Relaxed structures from a DFT study of V on Si's site at the Si core of the basal 30° Shockley partial in SiC (P63mc)

They can include metastable forms and reference structures, such as a clean host or a free molecule. Learned potentials proposed many of the starting structures, and made any amorphous part.

The defect in the dipole's cell (C448Si447V, net moment 1 μB), relaxed in r2SCAN:
896
Lattice="19.1785 -20.1684 -0.681 18.2296 20.1684 0.7312 0 0 12.3107" pbc="T T T"
Si 11.869 0.265 0.046
Si 20.813 -2.2 0.128
C 15.394 -0.33 0.085
C 17.273 -17.956 0.197
Si 20.837 -17.333 0.198
C 20.894 -5.354 0.237
Si 19.103 -4.729 0.225
C 19.048 -2.834 0.155
C 24.418 -2.801 0.178
Si 15.49 -2.22 0.191
Si 26.195 -2.136 0.171
C 15.554 -15.434 0.29
C 20.889 -15.442 0.251
Si 19.115 -14.809 0.263
C 19.142 -12.914 0.292
C 24.502 -12.927 0.313
Si 15.586 -12.289 0.327
Si 20.926 -12.29 0.291
C 15.593 -10.404 0.325
C 20.932 -10.399 0.3
Si 17.369 -9.773 0.301
Si 22.713 -9.763 0.32
C 17.361 -7.88 0.282
C 22.704 -7.862 0.312
Si 15.582 -7.262 0.297
Si 20.917 -7.245 0.279
C 15.561 -5.376 0.269
Si 13.781 -4.757 0.31
Si 24.467 -4.697 0.27
C 13.741 -2.863 0.274
Si 10.25 -2.319 0.337
C 13.806 -12.904 0.367
C 10.257 -10.392 0.429
C 26.288 -10.403 0.381
Si 12.037 -9.776 0.377
Si 28.07 -9.767 0.448
C 12.033 -7.894 0.356
Si 10.253 -7.287 0.418
Si 26.281 -7.213 0.387
C 10.25 -5.415 0.421
C 26.274 -5.303 0.351
C 28.065 -7.853 0.474
Si 8.48 -4.786 0.496
Si 29.903 -4.687 0.546
C 8.487 -2.907 0.536
C 31.677 -5.346 0.597
Si 8.668 0.247 0.592
C 3.223 -2.845 0.668
C 30.016 -2.796 0.676
Si 5 -2.222 0.652
Si 31.791 -2.182 0.712
C 5.076 -0.328 0.75
Si 3.328 0.312 0.779
Si 35.427 0.322 0.844
C 31.894 -0.288 0.853
Si 30.158 0.365 0.94
C 3.427 2.202 0.875
Si 7.051 2.787 0.938
C 8.849 2.115 0.989
C 30.212 2.256 1.044
Si 33.743 2.846 0.968
C 7.091 4.685 0.996
Si 5.304 5.338 0.964
Si 7.112 7.861 1.039
Si 10.698 5.297 1.121
Si 32.019 5.375 1.075
C 10.69 7.212 1.122
Si 28.484 2.972 1.152
C 28.491 4.827 1.168
Si 26.71 5.419 1.243
C 26.709 7.296 1.233
Si 12.473 7.854 1.205
Si 28.488 7.903 1.175
C 12.465 9.755 1.215
Si 24.927 10.398 1.229
C 24.93 12.279 1.224
Si 12.473 12.926 1.248
C 24.998 2.251 1.318
C 12.498 4.684 1.258
C 23.182 4.752 1.322
Si 16.077 5.349 1.327
Si 21.404 5.372 1.342
C 16.053 7.246 1.283
C 21.384 7.264 1.309
Si 17.829 7.876 1.304
Si 23.154 7.895 1.285
C 17.819 9.765 1.293
C 23.15 9.775 1.267
Si 14.249 10.39 1.261
Si 19.598 10.398 1.293
C 14.254 12.292 1.282
C 19.605 12.292 1.301
Si 17.83 12.914 1.309
Si 23.16 12.907 1.271
C 17.856 14.804 1.342
C 23.176 14.79 1.302
Si 16.085 15.439 1.342
Si 21.412 15.43 1.339
Si 25.072 0.351 1.436
C 14.341 2.189 1.421
C 19.705 2.215 1.426
Si 12.524 2.786 1.353
Si 17.917 2.837 1.425
Si 23.223 2.864 1.371
C 17.865 4.726 1.357
C 16.14 17.334 1.406
Si 17.928 17.964 1.421
C 23.34 -0.298 1.523
Si 19.805 0.32 1.531
C 18.008 19.859 1.5
C 18.057 -0.322 1.572
Si 14.452 0.298 1.598
C 19.934 -17.959 1.724
Si 18.17 -17.329 1.744
C 16.392 -2.847 1.729
C 21.724 -2.823 1.69
Si 18.147 -2.21 1.682
Si 23.494 -2.181 1.683
C 12.663 -0.352 1.693
C 18.217 -15.439 1.797
Si 16.448 -14.805 1.828
Si 21.794 -14.815 1.799
C 21.819 -12.916 1.828
Si 18.252 -12.29 1.836
Si 23.607 -12.294 1.849
C 18.26 -10.402 1.839
Si 20.038 -9.769 1.836
C 14.694 -7.882 1.846
C 20.029 -7.873 1.82
Si 18.247 -7.254 1.813
C 18.223 -5.366 1.776
C 23.578 -5.335 1.812
Si 16.44 -4.74 1.79
Si 21.778 -4.718 1.769
C 27.218 -2.717 1.791
Si 12.828 -2.235 1.806
C 16.472 -12.913 1.857
Si 12.925 -12.276 1.917
C 12.928 -10.399 1.908
C 23.609 -10.397 1.866
Si 14.703 -9.772 1.867
Si 25.393 -9.76 1.91
C 25.385 -7.849 1.915
Si 12.913 -7.267 1.883
Si 23.595 -7.231 1.855
C 12.894 -5.381 1.866
Si 11.114 -4.759 1.943
Si 27.192 -4.653 1.89
Si 9.365 -9.776 1.976
C 9.363 -7.9 1.962
Si 7.59 -7.278 2.023
Si 28.966 -7.22 2.03
C 7.599 -5.402 2.046
C 28.977 -5.312 2.046
C 11.067 -2.833 1.95
Si 5.84 -4.751 2.106
Si 7.666 -2.26 2.118
Si 32.588 -4.717 2.164
C 5.878 -2.857 2.165
C 32.66 -2.822 2.247
Si 2.352 -2.209 2.219
Si 29.07 -2.147 2.158
C 7.828 -0.367 2.196
Si 34.449 -2.199 2.279
C 2.423 -0.314 2.296
Si 0.671 0.319 2.321
Si 6.027 0.287 2.278
C 34.531 -0.304 2.374
Si 32.773 0.334 2.415
Si 27.635 0.551 2.364
C 6.127 2.175 2.445
Si 4.346 2.82 2.431
C 29.279 -0.284 2.473
C 32.851 2.223 2.506
C 4.396 4.713 2.488
Si 9.781 2.727 2.619
Si 31.1 2.869 2.58
C 9.792 4.646 2.624
C 31.129 4.755 2.623
Si 8.002 5.31 2.559
C 8.008 7.222 2.583
C 27.62 2.37 2.714
Si 29.372 5.419 2.699
C 29.377 7.295 2.706
Si 9.793 7.85 2.651
C 9.787 9.757 2.677
Si 11.57 10.394 2.744
Si 25.851 2.918 2.828
C 25.828 4.79 2.8
Si 13.396 5.33 2.798
Si 24.054 5.396 2.845
C 13.376 7.232 2.759
C 18.721 7.255 2.85
C 24.043 7.281 2.821
Si 15.155 7.866 2.81
Si 20.494 7.883 2.846
Si 25.818 7.902 2.778
C 15.144 9.76 2.806
C 20.487 9.769 2.83
C 25.816 9.776 2.76
Si 16.927 10.394 2.829
Si 22.263 10.401 2.81
C 11.57 12.303 2.771
C 16.933 12.291 2.843
C 22.269 12.289 2.812
Si 15.155 12.916 2.832
Si 20.497 12.914 2.84
C 11.607 2.135 2.896
C 22.355 2.229 2.929
Si 15.239 2.824 2.948
C 15.191 4.713 2.866
C 20.527 4.735 2.893
Si 18.745 5.36 2.889
C 15.183 14.808 2.865
C 20.519 14.801 2.872
Si 18.752 15.435 2.89
C 18.8 17.33 2.95
C 26.051 -0.249 2.989
Si 22.444 0.335 3.043
C 17.037 2.206 2.973
Si 20.576 2.847 2.951
C 15.402 -0.335 3.129
C 20.697 -0.312 3.089
Si 17.148 0.31 3.086
C 19.046 -2.834 3.235
C 24.448 -2.788 3.25
Si 20.81 -2.199 3.208
C 17.274 -17.956 3.276
Si 20.839 -17.333 3.274
C 20.89 -15.443 3.328
Si 19.115 -14.81 3.34
C 15.562 -5.377 3.344
C 20.893 -5.355 3.315
Si 19.102 -4.73 3.304
Si 24.477 -4.69 3.346
C 13.742 -2.868 3.331
Si 15.49 -2.223 3.255
Si 26.238 -2.118 3.265
Si 11.791 0.254 3.293
C 15.555 -15.433 3.369
C 13.808 -12.903 3.446
C 19.142 -12.914 3.369
C 24.5 -12.924 3.39
Si 15.586 -12.288 3.404
Si 20.926 -12.29 3.368
C 15.593 -10.404 3.4
C 20.932 -10.399 3.378
Si 17.369 -9.773 3.378
Si 22.713 -9.764 3.398
C 12.033 -7.894 3.433
C 17.361 -7.88 3.358
C 22.703 -7.864 3.389
Si 15.582 -7.262 3.374
Si 20.916 -7.245 3.357
C 26.282 -5.298 3.423
Si 13.782 -4.759 3.382
C 10.257 -10.391 3.507
C 26.288 -10.403 3.458
Si 12.037 -9.776 3.453
Si 28.071 -9.767 3.525
C 28.067 -7.854 3.549
Si 10.253 -7.288 3.486
Si 26.284 -7.211 3.461
C 10.248 -5.417 3.492
Si 8.477 -4.792 3.585
Si 29.895 -4.695 3.625
C 8.475 -2.918 3.647
Si 10.229 -2.317 3.598
C 31.674 -5.347 3.675
C 3.224 -2.845 3.74
C 29.942 -2.799 3.708
Si 5.002 -2.222 3.721
Si 31.758 -2.185 3.784
C 5.086 -0.327 3.794
Si 3.332 0.312 3.837
Si 8.595 0.263 3.842
C 31.866 -0.29 3.943
Si 35.429 0.322 3.924
Si 30.109 0.357 4.021
C 3.43 2.202 3.95
Si 7.037 2.803 4.023
Si 33.744 2.847 4.048
Si 5.301 5.343 4.043
C 8.813 2.139 4.085
C 30.208 2.244 4.121
C 7.083 4.695 4.075
Si 7.112 7.86 4.116
C 10.218 -0.507 4.16
Si 28.476 2.929 4.237
C 28.487 4.803 4.25
Si 10.7 5.297 4.195
Si 32.021 5.376 4.154
C 10.691 7.212 4.198
C 12.503 4.689 4.329
Si 26.713 5.414 4.321
C 26.71 7.294 4.311
Si 12.473 7.853 4.282
Si 28.488 7.905 4.253
C 12.465 9.754 4.292
C 23.15 9.775 4.344
Si 14.249 10.39 4.339
Si 24.927 10.399 4.306
C 24.93 12.28 4.301
Si 12.473 12.925 4.325
Si 23.16 12.908 4.346
C 24.997 2.26 4.391
Si 12.537 2.797 4.424
Si 23.223 2.865 4.446
C 17.864 4.725 4.436
C 23.182 4.753 4.399
Si 16.076 5.348 4.405
Si 21.404 5.372 4.419
C 16.052 7.245 4.361
C 21.384 7.264 4.387
Si 17.828 7.875 4.382
Si 23.154 7.896 4.362
C 17.819 9.765 4.37
Si 19.598 10.398 4.371
C 14.254 12.292 4.36
C 19.605 12.291 4.379
Si 17.83 12.914 4.387
C 17.856 14.804 4.42
C 23.176 14.791 4.375
Si 16.086 15.438 4.42
Si 21.413 15.431 4.414
Si 25.11 0.368 4.497
C 14.357 2.191 4.493
C 19.702 2.215 4.505
Si 17.914 2.835 4.503
C 16.145 17.333 4.488
Si 17.931 17.964 4.502
C 23.36 -0.29 4.582
Si 19.794 0.319 4.61
C 18.009 19.859 4.58
C 12.847 -0.368 4.749
C 18.038 -0.32 4.652
Si 14.536 0.297 4.66
C 19.937 -17.96 4.801
Si 18.171 -17.33 4.822
Si 21.781 -4.717 4.844
C 16.38 -2.843 4.808
C 21.731 -2.821 4.762
Si 18.139 -2.21 4.76
Si 23.503 -2.175 4.751
C 18.218 -15.44 4.875
Si 16.448 -14.805 4.907
Si 21.791 -14.812 4.877
C 16.471 -12.912 4.935
C 21.818 -12.914 4.906
Si 18.252 -12.29 4.913
Si 23.606 -12.294 4.927
C 18.259 -10.402 4.917
C 23.61 -10.397 4.944
Si 14.707 -9.778 4.945
Si 20.038 -9.769 4.914
C 14.705 -7.895 4.923
C 20.028 -7.873 4.898
Si 18.244 -7.254 4.891
Si 23.596 -7.232 4.93
C 12.928 -5.42 4.943
C 18.219 -5.365 4.854
C 23.58 -5.336 4.884
Si 16.434 -4.739 4.868
C 27.197 -2.731 4.884
Si 12.873 -2.262 4.88
Si 12.925 -12.275 4.994
C 12.929 -10.397 4.986
Si 25.393 -9.761 4.987
C 9.366 -7.892 5.041
C 25.387 -7.848 4.99
Si 12.93 -7.288 4.961
Si 11.154 -4.839 5.018
Si 27.187 -4.658 4.972
C 11.168 -3.01 5.02
Si 9.366 -9.772 5.054
Si 7.589 -7.279 5.102
Si 28.964 -7.225 5.108
C 7.591 -5.406 5.126
C 28.972 -5.322 5.124
Si 5.83 -4.757 5.185
Si 32.585 -4.722 5.239
C 5.846 -2.87 5.245
Si 7.604 -2.252 5.2
Si 29.023 -2.146 5.226
C 32.642 -2.827 5.313
Si 2.36 -2.209 5.297
C 7.617 -0.358 5.296
Si 34.44 -2.201 5.35
C 2.442 -0.314 5.373
C 34.532 -0.306 5.448
Si 0.68 0.318 5.398
Si 5.931 0.303 5.37
C 29.164 -0.262 5.527
Si 32.778 0.331 5.482
C 6.103 2.188 5.526
Si 4.335 2.832 5.511
C 32.852 2.221 5.582
C 4.39 4.72 5.566
Si 8.004 5.31 5.635
Si 9.801 2.74 5.686
Si 31.099 2.863 5.651
C 9.798 4.653 5.701
C 31.128 4.751 5.698
C 8.009 7.222 5.661
Si 9.793 7.849 5.728
C 27.591 2.371 5.785
Si 29.373 5.42 5.769
C 13.374 7.229 5.838
C 29.378 7.296 5.781
C 9.787 9.755 5.754
C 25.817 9.778 5.837
Si 11.57 10.393 5.822
C 11.569 12.301 5.848
C 10.246 -0.516 5.899
Si 25.837 2.927 5.901
C 15.189 4.713 5.947
C 25.822 4.797 5.879
Si 13.393 5.326 5.879
Si 24.051 5.399 5.923
C 18.722 7.255 5.927
C 24.042 7.283 5.899
Si 15.154 7.865 5.888
Si 20.494 7.884 5.924
Si 25.818 7.903 5.855
C 15.144 9.759 5.884
C 20.487 9.77 5.908
Si 16.926 10.394 5.907
Si 22.264 10.402 5.888
C 16.933 12.29 5.921
C 22.27 12.291 5.89
Si 15.154 12.915 5.909
Si 20.498 12.914 5.918
C 15.181 14.807 5.942
C 20.521 14.801 5.95
C 25.946 -0.285 6.044
C 11.639 2.155 5.955
C 22.358 2.229 6.005
Si 15.235 2.823 6.029
Si 20.577 2.846 6.028
C 20.528 4.735 5.97
Si 18.746 5.36 5.966
Si 18.754 15.436 5.968
C 18.805 17.33 6.029
Si 22.453 0.335 6.109
Si 27.589 0.552 6.147
C 17.034 2.206 6.055
C 15.393 -0.331 6.24
C 20.703 -0.312 6.16
Si 11.869 0.266 6.2
Si 17.143 0.311 6.184
C 19.046 -2.835 6.308
C 24.425 -2.802 6.328
Si 15.489 -2.22 6.346
Si 20.81 -2.2 6.279
Si 26.203 -2.14 6.338
C 17.273 -17.957 6.353
Si 20.838 -17.333 6.354
C 15.554 -15.435 6.446
C 20.889 -15.442 6.406
Si 19.115 -14.809 6.418
C 19.142 -12.914 6.447
Si 20.926 -12.29 6.447
C 17.361 -7.88 6.437
Si 20.916 -7.246 6.433
C 15.561 -5.377 6.425
C 20.893 -5.355 6.39
Si 19.102 -4.73 6.379
Si 24.469 -4.698 6.423
C 13.741 -2.864 6.43
C 13.806 -12.905 6.523
C 24.502 -12.927 6.468
Si 15.585 -12.289 6.483
C 15.592 -10.405 6.481
C 20.932 -10.399 6.456
C 26.287 -10.405 6.535
Si 12.037 -9.776 6.532
Si 17.369 -9.773 6.457
Si 22.713 -9.764 6.475
C 12.033 -7.894 6.512
C 22.704 -7.863 6.465
Si 15.582 -7.262 6.453
Si 26.282 -7.214 6.539
C 26.276 -5.303 6.502
Si 13.781 -4.757 6.466
Si 10.25 -2.319 6.492
C 10.257 -10.393 6.584
Si 28.07 -9.77 6.602
C 28.064 -7.859 6.626
Si 10.253 -7.287 6.573
C 10.25 -5.415 6.577
Si 8.48 -4.786 6.652
Si 29.894 -4.7 6.695
C 8.487 -2.907 6.691
Si 8.669 0.247 6.748
C 31.673 -5.35 6.753
C 3.224 -2.845 6.824
C 29.937 -2.803 6.754
Si 5.001 -2.222 6.808
Si 31.754 -2.194 6.853
C 5.076 -0.328 6.906
Si 3.328 0.312 6.935
C 31.881 -0.299 7.002
Si 35.425 0.321 6.999
C 3.428 2.202 7.031
Si 30.142 0.341 7.08
C 8.849 2.114 7.144
Si 7.052 2.787 7.094
Si 33.742 2.845 7.124
Si 5.304 5.338 7.12
C 30.203 2.239 7.191
C 7.091 4.685 7.151
Si 32.019 5.373 7.231
Si 7.112 7.859 7.194
Si 28.48 2.968 7.305
C 28.491 4.824 7.323
Si 10.698 5.297 7.277
C 10.69 7.212 7.278
Si 28.488 7.903 7.331
C 12.498 4.684 7.413
Si 26.71 5.418 7.398
C 16.053 7.246 7.438
C 26.709 7.296 7.389
Si 12.473 7.853 7.36
Si 23.154 7.895 7.44
C 12.465 9.754 7.37
C 17.819 9.765 7.448
C 23.15 9.775 7.422
Si 14.249 10.39 7.417
Si 19.598 10.398 7.448
Si 24.927 10.398 7.384
C 14.254 12.291 7.438
C 24.93 12.279 7.379
Si 12.473 12.923 7.403
Si 23.16 12.907 7.426
C 24.996 2.252 7.471
Si 12.524 2.786 7.508
Si 23.222 2.864 7.526
C 17.865 4.726 7.513
C 23.182 4.752 7.477
Si 16.077 5.349 7.482
Si 21.404 5.372 7.497
C 21.384 7.264 7.465
Si 17.828 7.875 7.459
C 19.605 12.292 7.456
Si 17.829 12.914 7.465
C 17.856 14.804 7.497
C 23.176 14.79 7.457
Si 16.084 15.438 7.497
Si 21.413 15.43 7.494
Si 25.066 0.352 7.587
C 14.341 2.189 7.576
C 19.705 2.215 7.581
Si 17.917 2.836 7.58
C 16.138 17.333 7.561
Si 17.928 17.963 7.577
C 18.057 -0.322 7.727
C 23.335 -0.299 7.674
Si 19.804 0.32 7.686
C 18.007 19.859 7.655
C 21.716 -2.825 7.838
Si 18.147 -2.211 7.837
Si 23.482 -2.184 7.827
C 12.662 -0.352 7.848
Si 14.451 0.298 7.754
C 19.934 -17.959 7.879
Si 18.17 -17.329 7.899
C 18.223 -5.366 7.931
Si 16.44 -4.74 7.945
Si 21.776 -4.72 7.922
C 16.391 -2.847 7.885
C 18.217 -15.44 7.952
Si 16.448 -14.806 7.984
Si 21.794 -14.816 7.954
C 16.472 -12.913 8.012
C 21.819 -12.917 7.983
Si 18.252 -12.29 7.991
Si 23.606 -12.295 8.004
C 18.26 -10.402 7.994
C 23.609 -10.398 8.021
Si 14.702 -9.773 8.023
Si 20.038 -9.769 7.991
C 14.694 -7.882 8.001
C 20.029 -7.873 7.975
Si 12.913 -7.267 8.038
Si 18.247 -7.254 7.969
Si 23.594 -7.234 8.008
C 12.894 -5.381 8.021
C 23.574 -5.339 7.962
Si 27.185 -4.66 8.047
C 27.195 -2.726 7.954
Si 12.828 -2.235 7.961
Si 12.924 -12.277 8.072
C 12.928 -10.399 8.063
Si 9.365 -9.776 8.132
Si 25.392 -9.763 8.064
C 9.363 -7.9 8.118
C 25.384 -7.853 8.066
Si 11.114 -4.759 8.099
C 11.067 -2.832 8.105
Si 7.59 -7.278 8.178
Si 28.963 -7.229 8.183
C 7.599 -5.402 8.201
C 28.97 -5.328 8.196
Si 5.84 -4.751 8.262
Si 32.584 -4.725 8.317
C 5.878 -2.857 8.321
Si 7.666 -2.26 8.273
Si 29.044 -2.165 8.294
C 32.64 -2.827 8.389
Si 2.352 -2.209 8.374
Si 34.438 -2.201 8.427
C 7.827 -0.368 8.351
Si 6.027 0.287 8.434
C 2.423 -0.314 8.451
C 34.525 -0.306 8.527
Si 0.671 0.319 8.475
Si 27.631 0.543 8.508
C 29.27 -0.3 8.629
Si 32.766 0.328 8.565
C 6.127 2.175 8.601
Si 4.346 2.82 8.587
C 4.396 4.713 8.643
C 32.847 2.218 8.658
Si 31.093 2.857 8.731
Si 8.002 5.309 8.714
C 8.008 7.221 8.738
Si 9.782 2.727 8.774
C 9.792 4.646 8.78
C 31.126 4.747 8.776
Si 9.793 7.85 8.806
C 9.787 9.755 8.832
C 27.618 2.363 8.867
Si 29.371 5.415 8.854
C 13.375 7.231 8.915
C 29.377 7.293 8.862
Si 25.818 7.901 8.934
C 25.816 9.775 8.915
Si 11.57 10.392 8.899
C 11.569 12.299 8.926
Si 25.851 2.915 8.981
C 15.191 4.713 9.022
C 20.527 4.735 9.048
C 25.828 4.789 8.955
Si 13.396 5.329 8.954
Si 18.745 5.36 9.044
Si 24.055 5.395 9
C 18.721 7.254 9.005
C 24.044 7.28 8.977
Si 15.155 7.865 8.965
Si 20.494 7.883 9.001
C 15.145 9.758 8.961
C 20.487 9.769 8.986
Si 16.927 10.394 8.984
Si 22.263 10.401 8.966
C 16.934 12.29 8.999
C 22.269 12.289 8.967
Si 15.154 12.914 8.987
Si 20.497 12.914 8.996
C 15.181 14.807 9.019
C 20.519 14.8 9.027
Si 18.752 15.435 9.045
C 26.041 -0.251 9.136
C 11.607 2.135 9.05
C 17.037 2.205 9.129
C 22.356 2.229 9.084
Si 15.239 2.824 9.104
Si 20.576 2.847 9.106
C 18.8 17.329 9.104
C 20.696 -0.312 9.244
Si 17.149 0.31 9.241
Si 22.443 0.334 9.197
C 15.403 -0.335 9.284
C 17.273 -17.957 9.429
Si 20.838 -17.333 9.429
C 19.045 -2.835 9.39
C 24.413 -2.792 9.389
Si 15.49 -2.223 9.411
Si 20.808 -2.2 9.361
Si 26.191 -2.128 9.401
Si 11.792 0.254 9.45
C 15.555 -15.434 9.522
C 20.89 -15.443 9.484
Si 19.115 -14.81 9.495
C 19.142 -12.914 9.525
C 24.5 -12.924 9.546
Si 20.926 -12.29 9.524
C 20.932 -10.399 9.533
Si 17.369 -9.773 9.533
C 17.361 -7.88 9.513
C 22.703 -7.864 9.545
Si 15.582 -7.262 9.53
Si 20.916 -7.245 9.512
C 15.562 -5.377 9.499
C 20.892 -5.355 9.47
Si 13.782 -4.759 9.538
Si 19.101 -4.73 9.459
Si 24.467 -4.693 9.496
C 13.742 -2.868 9.486
C 13.807 -12.905 9.6
Si 15.586 -12.289 9.558
C 15.593 -10.405 9.555
C 26.287 -10.404 9.614
Si 12.037 -9.776 9.608
Si 22.713 -9.765 9.553
C 12.033 -7.894 9.589
Si 10.253 -7.288 9.641
Si 26.28 -7.218 9.614
C 10.248 -5.417 9.647
C 26.27 -5.312 9.57
C 10.257 -10.391 9.662
Si 28.07 -9.768 9.681
C 28.065 -7.854 9.706
Si 8.477 -4.792 9.74
C 31.68 -5.361 9.831
Si 29.901 -4.72 9.762
C 8.475 -2.918 9.802
C 29.963 -2.852 9.79
Si 10.229 -2.317 9.753
C 3.223 -2.845 9.895
Si 5.002 -2.222 9.877
Si 31.753 -2.189 9.939
C 5.085 -0.327 9.949
Si 3.332 0.312 9.992
Si 8.595 0.262 9.997
C 31.867 -0.297 10.098
Si 35.427 0.321 10.076
C 3.43 2.202 10.105
Si 30.11 0.335 10.183
C 8.813 2.139 10.241
Si 7.037 2.803 10.179
Si 33.742 2.846 10.2
C 7.083 4.695 10.23
Si 5.301 5.343 10.198
C 10.218 -0.507 10.315
C 30.206 2.234 10.274
Si 32.02 5.373 10.307
Si 7.111 7.86 10.271
Si 28.476 2.92 10.391
C 28.487 4.798 10.405
Si 10.7 5.297 10.351
C 10.691 7.212 10.354
Si 12.473 7.853 10.438
Si 28.488 7.904 10.408
C 12.465 9.754 10.448
C 24.998 2.26 10.546
C 12.503 4.689 10.484
Si 26.713 5.412 10.476
C 16.052 7.245 10.516
C 21.384 7.264 10.542
C 26.71 7.292 10.466
Si 17.828 7.875 10.537
Si 23.154 7.895 10.517
C 17.819 9.764 10.526
C 23.15 9.775 10.499
Si 14.25 10.388 10.494
Si 19.598 10.398 10.526
Si 24.927 10.398 10.461
C 14.256 12.287 10.516
C 19.605 12.291 10.534
C 24.93 12.28 10.456
Si 12.476 12.918 10.481
Si 17.83 12.914 10.543
Si 23.16 12.908 10.502
C 23.176 14.791 10.53
Si 25.111 0.369 10.649
C 14.357 2.191 10.648
Si 12.537 2.796 10.58
Si 23.224 2.864 10.601
C 17.864 4.724 10.591
C 23.182 4.752 10.555
Si 16.076 5.348 10.56
Si 21.405 5.372 10.574
C 17.856 14.804 10.575
Si 16.085 15.437 10.574
Si 21.412 15.431 10.569
C 16.14 17.333 10.637
C 23.36 -0.29 10.738
C 19.703 2.214 10.66
Si 17.915 2.835 10.659
Si 17.928 17.963 10.654
C 18.007 19.859 10.734
C 18.04 -0.321 10.808
Si 14.537 0.297 10.816
Si 19.795 0.319 10.766
C 21.726 -2.821 10.919
Si 18.14 -2.21 10.916
Si 23.496 -2.176 10.904
C 12.847 -0.367 10.905
C 19.936 -17.96 10.956
Si 18.17 -17.33 10.976
C 18.218 -15.44 11.03
Si 21.791 -14.812 11.032
Si 18.245 -7.253 11.047
C 18.22 -5.365 11.01
C 23.578 -5.336 11.04
Si 16.435 -4.738 11.024
Si 21.779 -4.717 11
C 16.381 -2.843 10.964
C 27.082 -2.765 10.982
Si 12.873 -2.262 11.035
Si 16.448 -14.806 11.061
C 16.471 -12.913 11.09
C 21.818 -12.914 11.062
Si 12.925 -12.276 11.149
Si 18.252 -12.29 11.069
Si 23.606 -12.294 11.083
C 12.929 -10.398 11.14
C 18.259 -10.402 11.072
C 23.609 -10.397 11.099
Si 14.707 -9.778 11.1
Si 20.038 -9.769 11.069
Si 25.393 -9.761 11.143
C 14.705 -7.895 11.079
C 20.028 -7.873 11.054
C 25.386 -7.849 11.147
Si 12.93 -7.287 11.116
Si 23.595 -7.231 11.086
C 12.927 -5.42 11.099
Si 27.158 -4.663 11.117
Si 9.366 -9.772 11.21
C 9.365 -7.892 11.196
Si 11.154 -4.839 11.173
C 11.167 -3.009 11.175
Si 7.589 -7.279 11.257
Si 28.961 -7.219 11.266
C 7.591 -5.407 11.281
C 28.965 -5.301 11.28
Si 5.83 -4.757 11.34
Si 32.588 -4.723 11.393
C 5.845 -2.87 11.4
Si 7.603 -2.252 11.355
V 28.982 -2.187 11.394
C 32.649 -2.827 11.465
Si 2.358 -2.209 11.451
Si 34.443 -2.201 11.502
C 7.616 -0.358 11.451
C 2.441 -0.314 11.528
Si 5.93 0.303 11.525
C 34.534 -0.306 11.602
Si 0.679 0.317 11.552
Si 32.781 0.333 11.636
C 29.192 -0.224 11.731
C 6.103 2.188 11.681
C 32.852 2.222 11.735
Si 4.335 2.832 11.667
C 4.389 4.721 11.721
Si 9.8 2.74 11.842
Si 31.099 2.863 11.804
Si 8.003 5.31 11.791
C 8.008 7.222 11.816
C 27.593 2.369 11.943
C 9.797 4.653 11.857
C 31.128 4.751 11.851
Si 29.373 5.419 11.923
C 29.378 7.295 11.935
Si 9.793 7.849 11.884
C 9.787 9.756 11.91
C 25.822 4.796 12.035
Si 13.393 5.326 12.035
C 13.374 7.229 11.993
Si 15.154 7.865 12.043
Si 25.818 7.903 12.01
C 15.144 9.758 12.04
C 25.817 9.778 11.992
Si 11.568 10.394 11.977
Si 22.263 10.402 12.043
C 11.567 12.304 12.005
C 22.27 12.291 12.045
C 10.245 -0.516 12.054
C 11.638 2.154 12.11
Si 25.838 2.926 12.058
C 15.189 4.713 12.102
C 20.528 4.735 12.125
Si 18.746 5.36 12.122
Si 24.052 5.399 12.078
C 18.722 7.254 12.083
C 24.043 7.283 12.054
Si 20.495 7.883 12.079
C 20.487 9.77 12.063
Si 16.926 10.393 12.062
C 16.934 12.29 12.077
Si 15.155 12.914 12.064
Si 20.498 12.914 12.073
C 15.183 14.806 12.097
C 20.521 14.802 12.105
Si 18.753 15.436 12.123
C 25.947 -0.283 12.199
C 17.035 2.206 12.211
C 22.36 2.229 12.161
Si 15.235 2.823 12.184
Si 20.578 2.846 12.183
C 18.803 17.331 12.182
C 20.705 -0.312 12.317
Si 17.144 0.311 12.339
Si 22.456 0.334 12.265
Si 27.591 0.551 12.327
